Relaxed structures: amorphous SiO2/HfO2 with an oxide layer of 50% Be and 50% Sc

Each slab has the added oxide between SiO2 below and HfO2 above. Learned potentials melted, quenched and relaxed it. DFT then relaxed only its middle, for up to 12 steps.

A slab (Be4Hf24O106Sc4Si24), relaxed in r2SCAN:
162
Lattice="10.5 0 0 0 10.5 0 0 0 28" pbc="T T F"
O 6.974 1.133 5.162
O 4.211 0.313 5.343
O 1.548 0.157 5.386
O 9.504 0.503 5.352
O 8.792 3.213 5.352
Si 8.408 1.641 5.751
O 10.424 8.464 5.88
Si 5.689 0.572 6.013
O 9.564 5.928 6
Si 0.152 10.073 6.046
Si 2.854 0.858 6.059
O 3.076 2.492 6.133
Si 8.686 4.574 6.297
O 7.142 5.053 6.279
O 6.045 9.573 6.507
Si 9.586 7.378 6.777
O 4.683 4.481 6.896
O 8.088 7.968 6.876
O 5.433 1.809 7.049
Si 4.251 2.934 7.195
Si 5.97 5.375 7.343
O 8.391 1.663 7.386
O 5.741 6.997 7.422
Si 6.633 8.383 7.42
O 2.651 0.529 7.669
O 0.504 2.255 7.724
O 0.215 10.229 7.681
O 9.149 4.119 7.791
Si 9.465 2.589 8.187
Si 1.196 0.878 8.303
O 10.138 7.206 8.311
O 3.826 2.789 8.735
O 6.43 4.784 8.778
O 1.859 5.037 8.762
O 6.766 9.087 8.862
Si 0.812 6.315 9.207
Si 3.083 4.169 9.482
O 9.303 2.175 9.732
O 1.433 0.983 9.846
O 1.837 7.444 9.774
O 4.202 5.298 9.856
Si 5.795 5.403 10.154
O 10.353 5.541 10.242
Si 5.875 8.577 10.21
O 4.216 8.649 10.352
O 6.209 6.974 10.45
O 2.636 3.541 10.902
Si 2.708 8.163 10.961
Si 9.274 2.044 11.345
Si 1.461 0.541 11.375
O 1.787 9.464 11.416
O 6.319 4.71 11.467
O 6.677 9.215 11.456
Si 9.821 5.157 11.704
O 0.027 1.111 11.927
O 7.957 1.353 11.935
O 9.395 3.585 11.856
O 8.687 6.209 12.134
O 2.659 1.261 12.183
Si 3.205 2.788 12.211
O 2.737 7.217 12.261
O 4.813 2.707 12.437
Be 5.973 3.735 12.501
O 0.63 5.296 12.684
Sc 7.271 7.384 12.677
Hf 7.091 10.464 13.102
O 2.612 3.563 13.491
Be 2.145 7.488 13.632
O 8.276 8.918 13.717
O 5.521 8.958 13.683
O 6.428 3.715 13.986
Be 5.325 2.355 14.058
O 6.12 1.093 14.246
O 2.723 8.802 14.234
Si 0.473 5.225 14.272
O 9.462 4.644 14.523
O 7.294 6.633 14.597
Si 4.33 8.92 14.743
O 1.049 6.696 14.788
O 1.477 1.641 15.02
O 8.789 1.093 15.083
O 4.091 2.409 15.053
Si 2.498 2.994 15.054
Hf 7.507 4.759 15.206
Sc 10.066 2.521 15.269
O 1.192 4.124 15.27
Sc 8.181 8.287 15.575
Sc 1.945 10.161 15.564
O 4.009 10.285 15.631
O 4.533 7.631 15.709
O 7.041 9.754 16.506
O 8.586 3.419 16.565
O 9.984 8.858 16.646
O 6.055 4.897 16.701
O 9.088 6.486 16.748
O 2.838 3.165 16.791
Hf 7.967 1.171 16.895
Hf 4.262 1.494 16.926
O 2.135 8.579 16.904
O 6.198 2.125 17.044
Hf 0.858 6.885 17.067
O 10.099 1.645 17.34
O 2.687 5.953 17.275
Hf 4.677 6.443 17.269
O 2.37 0.685 17.366
O 6.66 7.287 17.422
Si 8.03 6.527 17.972
Be 1.024 1.271 18.127
O 0.556 5.027 18.101
O 4.701 10.343 18.255
Hf 9.681 3.54 18.409
Hf 6.17 3.705 18.433
Hf 6.332 9.189 18.362
Hf 2.616 4.2 18.469
Hf 2.794 9.456 18.533
Hf 9.843 9.383 18.589
O 8.066 10.385 18.626
O 7.93 5.1 18.691
O 4.391 2.534 18.847
O 4.54 5.017 18.764
O 4.469 7.882 18.8
O 0.81 7.762 18.912
O 7.934 2.534 18.959
O 1.091 2.641 18.975
O 8.326 7.776 18.989
O 0.942 10.436 19.028
O 2.734 3.717 20.597
O 6.245 3.715 20.599
O 9.741 3.716 20.6
O 2.737 8.964 20.592
O 6.245 8.964 20.593
O 9.74 8.965 20.593
O 2.736 1.187 20.791
O 6.242 1.187 20.789
O 9.738 1.188 20.794
O 2.74 6.436 20.792
O 6.238 6.435 20.788
O 9.737 6.435 20.792
Hf 0.987 2.303 21.083
Hf 4.489 2.301 21.076
Hf 7.99 2.305 21.081
Hf 0.987 7.551 21.074
Hf 4.489 7.551 21.077
Hf 7.989 7.553 21.075
Hf 2.737 4.965 22.183
Hf 6.238 4.967 22.182
Hf 9.738 4.966 22.185
Hf 2.737 10.212 22.178
Hf 6.24 10.216 22.178
Hf 9.738 10.213 22.18
O 4.485 3.67 22.547
O 0.991 8.916 22.549
O 4.489 8.919 22.547
O 7.991 8.919 22.55
O 0.987 0.858 22.609
O 4.489 0.86 22.601
O 7.988 0.862 22.608
O 0.99 3.669 22.559
O 7.993 3.67 22.558
O 0.987 6.112 22.606
O 4.49 6.113 22.609
O 7.984 6.114 22.606

A slab (Be4Hf24O106Sc4Si24), relaxed in r2SCAN:
162
Lattice="10.5 0 0 0 10.5 0 0 0 28" pbc="T T F"
O 3.003 5.303 5.177
O 2.218 7.992 5.21
O 0.328 6.162 5.41
O 0.389 10.054 5.447
O 3.007 0.001 5.739
O 3.948 2.685 5.73
Si 1.937 6.441 5.715
O 8.006 0.011 5.868
O 9.13 8.247 5.936
Si 4.059 4.326 6.022
O 5.602 4.932 5.957
Si 1.809 9.397 5.972
O 8.254 5.712 6.174
Si 9.46 9.825 6.231
Si 9.542 6.713 6.288
Si 3.913 1.186 6.449
O 5.473 0.71 6.605
Si 6.841 5.403 6.954
Si 6.946 0.243 7.111
O 2.064 6.485 7.34
O 3.537 4.511 7.503
O 1.465 8.93 7.535
O 9.767 10.467 7.721
O 6.519 6.773 7.777
O 10.076 6.903 7.814
O 3.166 1.264 7.894
O 7.048 4.171 8.009
O 6.835 9.361 7.981
O 7.665 1.368 8.062
Si 1.074 7.456 8.175
Si 9.141 1.09 8.737
Si 6.793 7.977 8.836
O 10.055 2.446 8.973
Si 3.466 4.384 9.081
O 2.081 3.521 9.218
Si 3.517 0.737 9.4
O 4.907 3.772 9.536
O 5.318 8.039 9.523
O 5.105 0.329 9.607
Si 6.532 4.007 9.577
O 3.058 9.671 9.728
Si 0.564 3.397 9.795
O 0.944 7.353 9.8
O 10.445 4.878 9.861
O 7.94 7.738 9.897
O 3.293 5.689 10.036
Si 4.622 9.331 10.145
O 9.137 0.335 10.165
O 7.099 2.726 10.385
O 6.989 5.362 10.408
O 3.071 1.616 10.691
Si 0.269 6.198 10.759
Si 7.762 6.622 11.082
O 0.833 2.854 11.322
O 9.334 6.432 11.537
Si 3.026 5.608 11.656
O 4.878 9.129 11.71
Si 9.216 0.221 11.782
Si 2.37 2.6 11.778
O 1.417 5.894 11.875
Si 7.052 2.316 11.989
O 3.184 3.981 12.019
O 0.3 0.233 12.267
O 8.462 1.546 12.349
O 6.906 7.27 12.342
O 8.541 9.395 12.314
O 5.814 1.372 12.458
O 3.94 6.642 12.479
Be 5.131 7.736 12.492
O 7.095 3.707 12.772
Be 7.874 8.372 13.139
Sc 4.666 0.018 13.23
O 2.358 1.691 13.2
O 2.609 9.644 13.283
Si 1.417 0.243 13.408
O 5.018 8.528 13.995
Sc 8.042 4.304 14.319
O 1.355 7.2 14.446
O 2.153 3.992 14.667
Hf 3.032 8.133 14.69
O 7.918 8.279 14.677
O 0.841 0.212 14.901
O 9.815 4.832 15.002
O 4.146 0.578 15.137
O 5.019 3.235 15.241
O 7.066 5.736 15.243
Hf 3.211 2.479 15.316
Hf 1.072 5.465 15.259
Sc 6.139 7.506 15.34
O 4.091 6.576 15.515
Be 8.91 8.18 15.812
O 7.626 3.206 15.937
Si 6.117 2.942 16.411
O 2.787 8.943 16.541
O 9.37 9.371 16.697
O 2.359 1.255 16.845
O 9.104 6.95 16.794
Hf 0.558 0.088 16.898
O 9.583 1.401 16.934
O 6.031 9.352 16.877
O 5.968 1.429 16.978
Hf 4.229 5.402 17.129
O 1.982 5.961 17.107
Hf 4.33 0.01 17.188
O 3.34 3.557 17.174
Hf 7.678 5.426 17.214
O 5.955 6.739 17.258
Sc 7.761 0.277 17.378
O 5.898 4.187 17.489
O 8.859 4.296 18.196
Be 1.081 5.3 18.253
O 0.793 9.04 18.349
Hf 2.45 7.849 18.45
O 0.926 3.816 18.49
Hf 9.46 7.991 18.525
Hf 2.438 2.401 18.583
Hf 9.573 2.575 18.596
Hf 6.111 8.156 18.643
O 4.179 8.957 18.669
O 7.827 9.201 18.763
O 4.006 1.13 18.902
O 0.767 1.22 18.935
O 3.928 6.323 18.882
O 7.968 1.361 18.989
O 0.647 6.554 19.036
O 7.743 6.64 18.997
O 2.469 2.463 20.671
O 5.965 2.463 20.668
O 9.467 2.465 20.668
O 2.469 7.71 20.655
O 5.972 7.714 20.654
O 9.475 7.711 20.652
O 5.97 5.184 20.847
O 2.472 5.181 20.854
O 9.471 5.183 20.852
O 2.47 10.436 20.859
O 5.969 10.437 20.862
O 9.472 10.437 20.856
Hf 0.722 6.298 21.135
Hf 4.221 6.3 21.133
Hf 7.721 6.301 21.133
Hf 0.72 1.052 21.15
Hf 4.219 1.053 21.155
Hf 7.721 1.053 21.152
Hf 5.97 3.719 22.248
Hf 2.47 8.959 22.243
Hf 5.971 8.961 22.244
Hf 9.472 8.96 22.24
Hf 2.471 3.716 22.253
Hf 9.469 3.717 22.25
O 0.716 2.418 22.625
O 4.222 2.421 22.628
O 7.718 2.423 22.624
O 0.72 7.662 22.61
O 4.224 7.668 22.606
O 7.723 7.668 22.606
O 0.721 4.861 22.668
O 4.222 4.865 22.669
O 7.717 4.867 22.667
O 0.72 10.105 22.672
O 4.217 10.108 22.677
O 7.723 10.109 22.673

A slab (Be4Hf24O106Sc4Si24), relaxed in r2SCAN:
162
Lattice="10.5 0 0 0 10.5 0 0 0 28" pbc="T T F"
O 2.867 2.865 5.329
O 5.545 3.432 5.295
O 0.218 3.483 5.29
O 0.972 0.906 5.427
O 7.656 1.917 5.364
O 0.403 8.743 5.484
O 8.999 10.304 5.483
O 10.279 6.094 5.601
O 8.203 4.44 5.7
Si 1.363 2.436 5.817
Si 7.058 3.302 5.912
O 2.228 7.192 6.013
Si 0.024 10.211 6.005
Si 9.795 4.607 6.051
Si 7.805 0.562 6.229
Si 4.264 2.882 6.175
Si 0.621 7.326 6.224
O 6.435 10.212 6.224
O 4.045 9.175 6.474
O 4.459 1.349 6.703
Si 3.308 7.849 7.022
Si 5.028 10.358 7.007
O 4.31 6.599 7.312
O 1.403 2.57 7.439
O 4.238 3.925 7.432
O 6.815 3.069 7.483
O 0.079 10.281 7.643
O 10.083 4.404 7.662
O 8.265 0.832 7.774
O 2.075 5.135 7.844
O 0.199 7.421 7.808
Si 3.682 5.298 8.066
Si 1.043 3.939 8.239
O 2.537 8.238 8.411
O 5.268 10.115 8.586
Si 9.358 0.05 8.695
Si 7.413 2.315 8.742
O 8.864 9.062 8.783
Si 9.567 7.619 8.921
O 8.16 6.823 9.174
O 6.501 1.37 9.555
O 4.107 5.223 9.624
O 8.448 2.997 9.718
Be 2.02 7.74 9.728
O 1.03 3.727 9.815
Si 5.955 10.381 10.031
O 9.579 0.783 10.068
O 0.115 7.554 10.192
O 6.933 9.124 10.261
Si 7.249 7.53 10.426
O 5.791 6.883 10.53
Si 4.286 6.316 10.838
O 2.891 7.137 10.785
Si 8.947 2.007 11.014
Si 0.613 4.011 11.396
O 10.128 5.307 11.391
O 5.382 0.269 11.459
Si 9.924 6.891 11.626
O 8.344 7.318 11.608
O 10.132 2.75 11.754
O 7.756 1.468 11.898
O 1.876 4.161 12.359
O 4.322 5.871 12.395
Si 6.276 1.058 12.64
O 0.283 7.503 12.764
O 2.983 0.593 13.06
O 5.533 2.392 13.072
Sc 2.295 6.496 13.291
O 2.642 8.39 13.303
Sc 2.773 2.461 13.544
O 6.66 0.056 13.826
Si 5.158 6.233 13.862
O 5.678 7.734 13.913
O 6.2 5.059 14.049
Si 2.797 9.81 13.994
O 0.955 2.025 14.221
O 1.101 6.194 14.796
O 3.823 6.189 14.835
Sc 10.412 7.975 14.777
O 9.479 10.479 14.802
Sc 5.921 3.342 14.854
O 8.822 6.981 15.031
O 1.428 10.018 14.962
Si 0.37 0.807 15.088
O 3.911 2.856 15.128
Be 5.054 8.465 15.082
O 4.037 9.662 15.052
O 7.618 2.262 15.443
Hf 7.57 0.158 15.603
Be 1.042 5.088 15.793
O 0.14 1.488 16.578
O 10.292 4.68 16.649
O 5.167 8.051 16.63
O 5.733 0.477 16.709
O 2.309 4.686 16.662
O 5.019 4.565 16.817
O 7.78 4.699 16.82
O 10.483 7.843 16.777
Hf 8.857 6.526 16.933
O 2.644 8.143 16.932
O 7.896 8.875 16.941
O 2.801 1.164 16.983
Hf 3.657 6.4 17.04
Hf 8.826 2.942 17.066
Hf 3.542 3.033 17.15
Hf 3.711 9.881 17.143
O 8.29 0.893 17.436
Be 8.625 9.925 18.1
Hf 6.334 4.75 18.329
Hf 1.085 1.145 18.374
Hf 0.922 4.686 18.428
O 7.359 6.573 18.382
Hf 1.079 8.131 18.382
Hf 6.352 8.308 18.356
Hf 6.446 1.117 18.497
O 7.366 2.956 18.511
O 2.152 6.322 18.544
O 2.076 2.971 18.598
O 2.116 9.908 18.578
O 4.845 2.723 18.709
O 4.837 6.375 18.732
O 10.055 2.904 18.767
O 10.056 6.309 18.808
O 4.83 9.816 18.82
O 10.075 9.862 18.751
O 7.39 9.88 19.123
O 0.701 1.117 20.475
O 5.95 1.116 20.473
O 0.703 4.618 20.476
O 5.953 4.619 20.475
O 0.702 8.117 20.474
O 5.952 8.117 20.476
O 3.423 1.115 20.669
O 8.674 1.115 20.669
O 3.423 4.613 20.67
O 8.674 4.614 20.67
O 3.424 8.113 20.67
O 8.673 8.114 20.67
Hf 4.537 2.864 20.958
Hf 9.789 2.863 20.958
Hf 4.538 6.364 20.959
Hf 9.788 6.365 20.959
Hf 4.537 9.864 20.957
Hf 9.787 9.864 20.957
Hf 1.952 1.113 22.058
Hf 7.201 1.113 22.058
Hf 1.952 4.612 22.061
Hf 7.202 4.612 22.06
Hf 1.952 8.111 22.06
Hf 7.202 8.112 22.059
O 0.655 2.866 22.432
O 5.906 2.866 22.43
O 0.655 6.368 22.434
O 5.905 6.367 22.434
O 0.656 9.866 22.432
O 5.905 9.868 22.431
O 3.098 2.863 22.484
O 8.348 2.862 22.483
O 3.096 6.36 22.483
O 8.346 6.362 22.482
O 3.097 9.862 22.481
O 8.347 9.862 22.481

A slab (Be4Hf24O106Sc4Si24), relaxed in r2SCAN:
162
Lattice="10.5 0 0 0 10.5 0 0 0 28" pbc="T T F"
O 1.528 5.65 5.298
O 10.086 7.745 5.397
O 4.692 8.739 5.439
O 2.846 0.21 5.547
O 2.357 2.89 5.499
O 7.409 8.107 5.486
O 0.362 1.265 5.573
O 3.949 4.829 5.923
O 2.122 8.178 5.918
Si 0.961 7.053 5.98
O 8.904 10.155 5.967
Si 1.901 1.433 6.061
Si 2.369 4.428 6.053
Si 8.849 8.543 6.119
Si 3.306 9.261 6.145
O 8.444 2.309 6.199
O 6.804 4.389 6.212
Si 5.981 8.136 6.249
Si 9.491 1.085 6.419
Si 5.364 5.053 6.693
O 5.612 6.641 6.733
Si 8.04 3.655 7.022
O 9.398 4.539 7.274
O 1.598 4.3 7.509
O 0.579 6.617 7.497
O 6.166 9.104 7.557
O 1.927 1.31 7.694
O 8.875 8.168 7.693
O 3.611 9.394 7.745
O 9.86 1.13 8.006
Si 0.256 5.11 8.012
O 5.057 4.369 8.124
O 7.438 3.297 8.499
Si 4.966 9.235 8.636
Si 0.757 1.27 8.811
O 5.207 0.305 9.011
Si 6.042 3.769 9.268
Si 8.86 8.254 9.307
O 0.504 2.64 9.647
O 0.781 5.207 9.668
O 8.081 6.921 9.8
O 10.387 8.166 9.8
O 0.942 0.107 9.852
O 8.285 9.674 9.915
O 4.92 8.432 10.045
O 5.206 2.626 10.078
O 8.906 4.335 10.075
O 2.442 8.577 10.193
O 6.438 4.937 10.318
Si 5.219 1.045 10.42
Si 0.953 9.137 10.49
Si 9.767 3.083 10.615
Si 7.924 5.526 10.642
O 8.912 1.747 10.871
Si 8.106 0.336 11.047
Si 3.738 9.008 11.041
O 6.563 0.715 11.207
Si 1.271 4.844 11.214
O 4.029 0.174 11.254
O 2.597 3.934 11.651
O 0.047 3.848 11.866
O 0.762 9.266 12.058
O 8.268 5.725 12.173
O 1.143 6.138 12.188
O 8.51 10.267 12.493
O 3.506 8.615 12.574
Si 3.034 3.031 12.983
O 4.467 2.166 13.053
O 2.071 1.748 13.275
Sc 9.817 5.507 13.314
Hf 1.497 8.008 13.424
Sc 3.808 0.054 13.574
Si 8.403 0.457 13.961
O 10.166 7.439 13.962
O 7.193 1.541 14.177
O 5.486 9.835 14.222
O 9.65 1.472 14.267
O 3.285 3.956 14.316
Be 8.831 8.071 14.263
O 7.603 7.221 14.437
O 5.312 6.613 14.561
O 2.523 6.793 14.64
O 2.037 9.695 14.587
O 6.666 4.239 14.69
Sc 5.053 3.102 14.817
O 9.468 4.273 14.766
O 8.623 9.56 14.841
Sc 1.019 1.26 14.877
Be 6.779 5.855 14.958
Hf 8.197 2.945 15.308
Si 3.92 6.7 15.347
Hf 6.224 8.436 15.315
O 4.221 8.098 16.24
O 3.63 0.415 16.323
O 1.279 2.634 16.293
O 8.341 1.067 16.544
O 3.897 5.62 16.557
O 6.983 6.031 16.604
O 0.471 8.273 16.616
O 0.597 0.232 16.65
O 4.337 3.002 16.753
Hf 2.303 9.424 16.772
O 7.426 8.767 16.916
Hf 2.48 4.127 17.046
Hf 9.315 9.586 17.008
O 0.635 5.175 17.068
O 7.219 3.403 17.158
Be 6.538 4.771 17.426
Be 9.941 4.472 17.822
Hf 4.051 1.441 18.016
O 9.689 2.982 18.144
Hf 0.729 1.651 18.157
Hf 0.568 6.904 18.169
O 2.441 7.952 18.197
Hf 7.795 1.804 18.264
Hf 4.184 6.852 18.294
Hf 7.482 7.151 18.279
O 5.948 0.919 18.491
O 2.43 2.758 18.531
O 9.333 8.106 18.451
O 2.377 0.158 18.572
O 5.731 7.994 18.648
O 9.417 0.348 18.69
O 2.53 5.441 18.711
O 5.867 5.359 18.69
O 9.288 5.577 18.665
O 0.641 1.426 20.332
O 4.142 1.425 20.334
O 7.644 1.428 20.333
O 0.644 6.674 20.331
O 4.143 6.675 20.328
O 7.643 6.677 20.331
O 0.647 4.149 20.527
O 4.145 4.148 20.528
O 7.645 4.15 20.526
O 0.649 9.4 20.529
O 4.145 9.398 20.529
O 7.645 9.4 20.528
Hf 2.398 0.014 20.819
Hf 5.895 0.014 20.818
Hf 9.397 0.013 20.816
Hf 2.396 5.263 20.815
Hf 5.895 5.264 20.814
Hf 9.396 5.264 20.814
Hf 0.646 2.677 21.916
Hf 4.146 2.678 21.918
Hf 7.646 2.678 21.916
Hf 0.646 7.927 21.915
Hf 4.145 7.926 21.916
Hf 7.644 7.928 21.915
O 2.393 1.385 22.288
O 5.895 1.385 22.288
O 9.396 1.381 22.288
O 2.396 3.826 22.345
O 5.896 3.826 22.342
O 9.396 3.823 22.339
O 2.397 6.635 22.285
O 5.894 6.634 22.285
O 9.394 6.632 22.286
O 2.396 9.075 22.347
O 5.895 9.075 22.344
O 9.396 9.072 22.339

A slab (Be4Hf24O106Sc4Si24), relaxed in r2SCAN:
162
Lattice="10.5 0 0 0 10.5 0 0 0 28" pbc="T T F"
O 2.196 9.582 5.106
O 3.457 1.497 5.245
O 4.907 9.695 5.264
O 2.229 6.995 5.391
O 3.56 4.339 5.488
O 10.252 8.343 5.621
Si 3.481 10.419 5.676
Si 1.383 8.343 5.825
O 7.583 8.795 5.876
Si 3.714 2.834 6.175
Si 2.72 5.62 6.155
Si 6.082 9.27 6.341
O 10.402 2.577 6.386
O 9.355 0.16 6.461
O 1.267 4.969 6.475
Si 9.071 9.065 6.532
O 5.261 2.635 6.695
Si 0.986 3.529 7.149
O 6.335 0.138 7.156
Si 9.438 1.567 7.242
O 5.471 8.047 7.205
O 2.467 2.821 7.272
O 3.37 10.364 7.316
O 7.912 2.169 7.395
O 3.667 6.087 7.401
O 1.453 8.596 7.431
Si 6.341 1.71 7.511
O 9.073 8.654 8.121
Si 4.519 7.212 8.213
Si 2.511 9.425 8.334
O 0.241 3.894 8.523
O 10.253 1.353 8.636
O 9.43 6.233 8.861
O 3.45 8.221 8.924
O 5.906 1.767 9.092
Si 9.111 7.719 9.407
O 5.312 6.626 9.478
O 1.767 10.34 9.456
Si 10.049 4.894 9.551
Si 0.677 0.974 9.886
O 7.604 7.741 9.999
O 8.863 4.006 10.2
O 1.427 2.292 10.448
O 10.138 8.107 10.543
O 7.56 0.302 10.585
Si 6.308 1.385 10.603
Si 6.407 6.896 10.639
O 0.685 4.971 10.731
O 6.841 5.405 11.041
O 10.2 0.564 11.124
O 6.932 2.739 11.32
Si 1.442 3.652 11.331
Si 7.761 4.148 11.345
O 3.008 4.079 11.46
O 5.153 1.004 11.633
Si 8.745 0.122 11.68
O 5.998 7.705 11.992
Be 9.643 7.853 11.961
O 9.007 9.221 12.488
O 9.552 6.51 12.705
O 0.81 3.348 12.834
Si 3.611 3.819 12.945
O 8.231 4.138 12.893
O 8.282 0.958 13.016
Be 4.446 1.191 12.968
O 5.203 3.956 13.123
O 3.234 2.196 13.198
Sc 6.925 2.489 13.531
Be 8.458 5.652 13.62
Si 6.204 7.575 13.618
O 1.873 7.435 13.772
O 2.824 4.932 13.869
Sc 0.557 5.766 13.887
O 6.883 6.107 13.886
O 1.738 10.194 13.937
Hf 1.287 1.645 14.01
O 5.303 0.947 14.242
Be 5.945 4.853 14.299
O 4.73 7.693 14.257
O 7.219 8.62 14.36
Hf 8.716 9.926 14.504
Si 1.427 8.761 14.621
O 10.308 8.598 14.798
O 9.999 1.151 15.027
O 6.704 3.657 15.049
O 9.36 5.71 15.006
Hf 3.412 6.484 15.077
O 4.928 5.27 15.5
O 7.422 0.823 15.573
O 2.057 2.139 15.639
Si 5.762 0.689 15.774
O 1.491 5.995 15.902
O 2.271 8.513 16.082
Sc 9.016 7.224 16.232
O 8.851 9.399 16.647
O 5.372 9.826 16.634
Hf 9.192 1.642 16.81
O 5.324 1.86 16.784
Hf 5.624 3.841 16.767
O 0.02 3.165 17.157
Si 1.611 6.926 17.244
O 7.185 7.356 17.155
O 7.572 3.166 17.282
O 3.492 3.735 17.31
O 0.152 7.669 17.399
O 3.32 6.894 17.494
Hf 2.04 2.09 17.57
O 0.264 0.69 17.814
Sc 7.099 9.312 17.775
O 3.099 0.486 17.97
Hf 3.664 9.139 18.013
O 7.953 0.608 18.258
O 5.479 5.427 18.346
O 8.823 5.7 18.376
O 1.448 5.797 18.501
Hf 10.373 9.354 18.532
Hf 10.327 4.424 18.684
Hf 3.41 5.012 18.738
Hf 7.042 2.216 18.893
Hf 7.088 6.479 18.89
O 5.37 8.495 19.039
O 1.809 8.714 19.009
O 5.299 3.066 19.227
O 1.77 3.392 19.201
O 8.614 8.465 19.189
O 8.864 3.08 19.326
O 0.021 4.634 20.825
O 3.52 4.632 20.827
O 7.022 4.634 20.826
O 0.021 9.882 20.808
O 3.517 9.881 20.807
O 7.019 9.882 20.809
O 0.022 2.111 21.016
O 3.525 2.108 21.016
O 7.024 2.11 21.017
O 0.021 7.355 21.008
O 3.522 7.356 21.01
O 7.022 7.355 21.009
Hf 1.774 3.225 21.312
Hf 5.273 3.224 21.313
Hf 8.773 3.226 21.312
Hf 1.772 8.473 21.292
Hf 5.272 8.473 21.292
Hf 8.772 8.471 21.292
Hf 0.023 0.636 22.395
Hf 3.523 0.634 22.395
Hf 7.024 0.636 22.396
Hf 0.021 5.892 22.405
Hf 3.521 5.893 22.406
Hf 7.021 5.892 22.406
O 1.773 1.786 22.832
O 5.275 1.785 22.834
O 8.773 1.784 22.834
O 1.77 4.6 22.781
O 5.272 4.601 22.78
O 8.77 4.6 22.781
O 1.771 7.042 22.825
O 5.271 7.042 22.827
O 8.771 7.041 22.827
O 1.773 9.847 22.76
O 5.271 9.847 22.759
O 8.775 9.845 22.76

A slab (Be4Hf24O106Sc4Si24), relaxed in r2SCAN:
162
Lattice="10.5 0 0 0 10.5 0 0 0 28" pbc="T T F"
O 2.8 1.732 5.113
O 3.78 4.45 5.206
O 2.109 9.531 5.345
O 5.702 6.305 5.461
O 2.849 6.98 5.538
Si 3.501 2.99 5.895
Si 4.111 5.93 5.857
O 8.087 7.658 5.931
Si 2.239 0.499 6.043
O 0.204 7.961 6.243
Si 1.842 8.138 6.187
O 8.111 5.045 6.334
Si 7.133 6.383 6.333
O 4.866 2.257 6.385
O 9.102 10.183 6.449
O 0.777 1.049 6.47
Si 9.228 8.556 6.701
O 8.94 2.442 6.758
Si 9.775 1.052 7.058
O 2.535 3.349 7.16
O 3.264 0.193 7.325
Si 8.142 3.76 7.359
O 4.159 5.885 7.481
O 6.579 3.515 7.637
O 2.259 8.384 7.756
Si 5.511 2.351 7.86
O 6.653 6.576 7.875
O 4.837 8.443 7.889
Si 3.508 9.333 8.219
Si 5.133 6.892 8.324
O 8.918 8.432 8.291
O 6.283 1.079 8.505
O 9.939 0.973 8.678
Si 2.794 3.078 8.729
O 4.367 2.756 8.928
O 8.663 4.085 8.87
O 1.967 1.741 9.071
Si 0.565 1.401 9.759
Si 9.278 7.968 9.761
O 2.967 9.48 9.75
O 2.502 4.192 9.895
O 5.222 6.846 9.914
Si 6.612 1.423 10.179
O 0.278 8.2 10.175
O 8.17 1.811 10.263
Si 8.965 3.251 10.27
O 0.009 2.767 10.365
O 8.028 7.341 10.475
O 0.777 0.129 10.743
Si 1.612 9.214 10.681
O 6.181 0.057 10.893
O 5.988 2.774 10.871
Si 6.432 6.953 11.009
Si 2.658 4.101 11.546
O 8.723 4.194 11.487
O 6.483 5.487 11.621
O 2.085 2.637 12
Si 5.819 3.988 11.964
O 4.21 4.212 12.013
O 6.103 8.151 11.987
O 2.137 8.731 12.073
O 1.875 5.296 12.3
Si 5.895 9.751 12.311
Be 2.956 9.802 12.863
O 4.442 10.023 12.855
O 10.021 6.51 12.982
O 7.139 10.17 13.249
Be 0.301 0.05 13.345
O 6.61 3.696 13.32
Sc 8.582 4.779 13.335
O 1.87 0.343 13.383
Si 1.507 1.975 13.371
O 10.385 1.588 13.459
Si 0.819 5.643 13.502
O 9.798 9.467 13.561
O 0.049 4.288 13.966
Si 8.33 9.807 14.289
Be 9.29 1.922 14.572
O 2.029 2.743 14.618
Sc 9.833 7.505 14.835
O 8.649 3.257 14.924
O 1.298 6.376 14.879
O 8.131 8.478 15.12
O 8.575 0.673 15.151
O 8.749 5.763 15.214
O 5.061 1.934 15.408
Sc 6.563 3.308 15.398
Be 9.752 4.359 15.42
Sc 3.618 3.306 15.534
O 5.057 4.732 15.489
O 10.312 4.614 16.885
O 10.214 7.218 16.899
O 10.323 1.927 17.007
O 6.946 1.99 17.032
O 3.03 4.595 17.035
O 3.314 7.117 16.952
O 6.674 7.071 17.048
O 10.361 9.932 17.042
O 3.256 10.03 17.043
O 3.124 2.011 17.08
O 6.968 4.545 17.079
O 6.706 10.017 17.095
Hf 5.038 0.815 17.22
Hf 4.987 5.93 17.217
Hf 1.528 6.083 17.192
Hf 8.424 6.041 17.324
Hf 8.574 0.738 17.367
Hf 1.503 0.756 17.495
Hf 3.314 8.611 18.517
Hf 6.686 8.604 18.539
Hf 6.852 3.3 18.638
Hf 3.207 3.368 18.648
Hf 10.29 3.373 18.557
Hf 10.246 8.605 18.557
O 5.033 2.256 18.674
O 1.506 7.508 18.661
O 8.494 7.522 18.744
O 4.981 7.495 18.792
O 1.482 2.217 18.94
O 8.595 2.21 18.86
O 4.976 4.771 18.927
O 1.452 4.816 18.973
O 8.594 4.787 19.004
O 4.983 10.034 19.01
O 8.555 10.021 18.999
O 1.512 10.013 19.056
O 3.264 3.641 20.687
O 6.763 3.64 20.689
O 10.263 3.642 20.69
O 3.264 8.89 20.688
O 6.763 8.891 20.688
O 10.262 8.892 20.687
O 3.264 0.917 20.883
O 6.764 0.918 20.885
O 10.263 0.919 20.884
O 3.264 6.168 20.885
O 6.765 6.167 20.885
O 10.265 6.17 20.881
Hf 1.513 5.056 21.172
Hf 5.014 5.056 21.172
Hf 8.514 5.055 21.172
Hf 1.513 10.306 21.169
Hf 5.014 10.305 21.172
Hf 8.512 10.306 21.172
Hf 3.264 2.391 22.271
Hf 6.764 2.393 22.273
Hf 10.264 2.391 22.273
Hf 3.264 7.641 22.272
Hf 6.765 7.64 22.272
Hf 10.264 7.641 22.27
O 1.517 3.686 22.645
O 5.01 3.686 22.645
O 8.51 3.687 22.647
O 1.512 8.936 22.643
O 5.013 8.935 22.645
O 8.512 8.936 22.645
O 1.513 1.245 22.695
O 5.013 1.245 22.696
O 8.514 1.247 22.697
O 1.513 6.495 22.697
O 5.014 6.495 22.697
O 8.516 6.495 22.697
